Relaxed structures from a DFT study of gaseous Zr(tBu)Cl3; name: (tert-butyl)trichlorozirconium

They can include metastable forms and fragments. An ion may have rearranged or come apart. Learned potentials proposed many of the starting structures.

The neutral form of Zr(tBu)Cl3 (4 C, 3 Cl, 9 H and 1 Zr atoms, singlet), relaxed in ωB97X-D3(BJ):
17
pbc="F F F"
Zr -0.754 0.732 1.622
C 0.646 -1.475 0.151
C 0.09 -0.086 -0.191
C 1.198 0.869 -0.65
C -1.046 -0.17 -1.219
H -0.138 -2.157 0.52
H 1.443 -1.426 0.912
H 1.086 -1.943 -0.75
H 2 0.966 0.101
H 0.811 1.879 -0.868
H 1.667 0.494 -1.579
H -0.668 -0.581 -2.175
H -1.861 -0.832 -0.883
H -1.478 0.819 -1.441
Cl -1.571 2.843 1.037
Cl -2.437 -0.76 2.26
Cl 1.01 0.828 3.152

The cation of Zr(tBu)Cl3 (4 C, 3 Cl, 9 H and 1 Zr atoms, charge +1, doublet), relaxed in ωB97X-D3(BJ):
17
pbc="F F F"
Zr 1.324 0.971 0.824
C -0.858 0.975 -0.843
C -0.41 -0.302 -0.175
C 0.673 -1.09 -0.871
C -1.312 -0.983 0.798
H -1.612 1.522 -0.262
H -1.289 0.718 -1.831
H -0.035 1.676 -1.121
H 0.981 -1.982 -0.311
H 1.58 -0.503 -1.146
H 0.291 -1.406 -1.861
H -2.083 -1.544 0.228
H -1.85 -0.268 1.438
H -0.777 -1.719 1.417
Cl 2.782 2.057 -0.574
Cl 0.196 2.436 2.161
Cl 2.399 -0.559 2.131

The anion of Zr(tBu)Cl3 (4 C, 3 Cl, 9 H and 1 Zr atoms, charge -1, doublet), relaxed in ωB97X-D3(BJ):
17
pbc="F F F"
Zr -0.037 1.716 1.122
C 0.123 -1.378 0.811
C 0.026 -0.172 -0.13
C 1.23 -0.15 -1.078
C -1.274 -0.263 -0.936
H 0.085 -2.336 0.244
H 1.062 -1.374 1.39
H -0.711 -1.4 1.536
H 1.278 -1.07 -1.702
H 1.186 0.71 -1.77
H 2.183 -0.084 -0.524
H -1.322 -1.211 -1.518
H -1.373 0.57 -1.652
H -2.164 -0.241 -0.281
Cl -1.8 2.12 2.767
Cl 1.986 1.283 2.421
Cl -0.479 3.281 -0.7

The neutral form of Zr(tBu)Cl2 (4 C, 2 Cl, 9 H and 1 Zr atoms, doublet), relaxed in ωB97X-D3(BJ):
16
pbc="F F F"
Zr 1.849 -0.401 -0.376
C -0.008 1.473 -0.147
C -0.256 -0.034 -0.065
C -1.497 -0.527 -0.779
C -0.112 -0.49 1.388
H -0.198 1.87 -1.155
H -0.593 2.052 0.59
H 1.053 1.756 0.107
H -1.558 -1.626 -0.747
H -2.426 -0.128 -0.327
H -1.486 -0.225 -1.838
H -0.692 0.124 2.099
H 0.942 -0.382 1.776
H -0.378 -1.549 1.519
Cl 2.58 -2.561 0.233
Cl 2.78 0.645 -2.277

The cation of Zr(tBu)Cl2 (4 C, 2 Cl, 9 H and 1 Zr atoms, charge +1, singlet), relaxed in ωB97X-D3(BJ):
16
pbc="F F F"
Zr 1.724 -0.071 0.787
C -0.057 1.493 -0.263
C -0.162 -0.028 -0.118
C -0.64 -0.8 -1.332
C -0.815 -0.372 1.223
H 0.307 1.803 -1.252
H -1.01 1.997 -0.038
H 0.636 1.971 0.494
H -0.573 -1.884 -1.158
H -1.691 -0.557 -1.564
H -0.033 -0.552 -2.215
H -1.736 0.207 1.397
H -0.186 -0.075 2.118
H -1.018 -1.445 1.336
Cl 3.201 0.554 -0.84
Cl 2.054 -2.24 1.426

The anion of Zr(tBu)Cl2 (4 C, 2 Cl, 9 H and 1 Zr atoms, charge -1, singlet), relaxed in ωB97X-D3(BJ):
16
pbc="F F F"
Zr 1.925 -0.709 -0.78
C -0.098 1.554 -0.103
C -0.065 0.028 0.026
C -1.207 -0.591 -0.786
C -0.204 -0.375 1.497
H 0.007 1.88 -1.153
H -1.057 1.974 0.279
H 0.719 2.033 0.466
H -1.199 -1.694 -0.731
H -2.199 -0.249 -0.41
H -1.149 -0.318 -1.854
H -1.177 -0.031 1.92
H 0.597 0.057 2.122
H -0.161 -1.471 1.628
Cl 3.397 1.037 -1.591
Cl 1.872 -3.125 -0.53
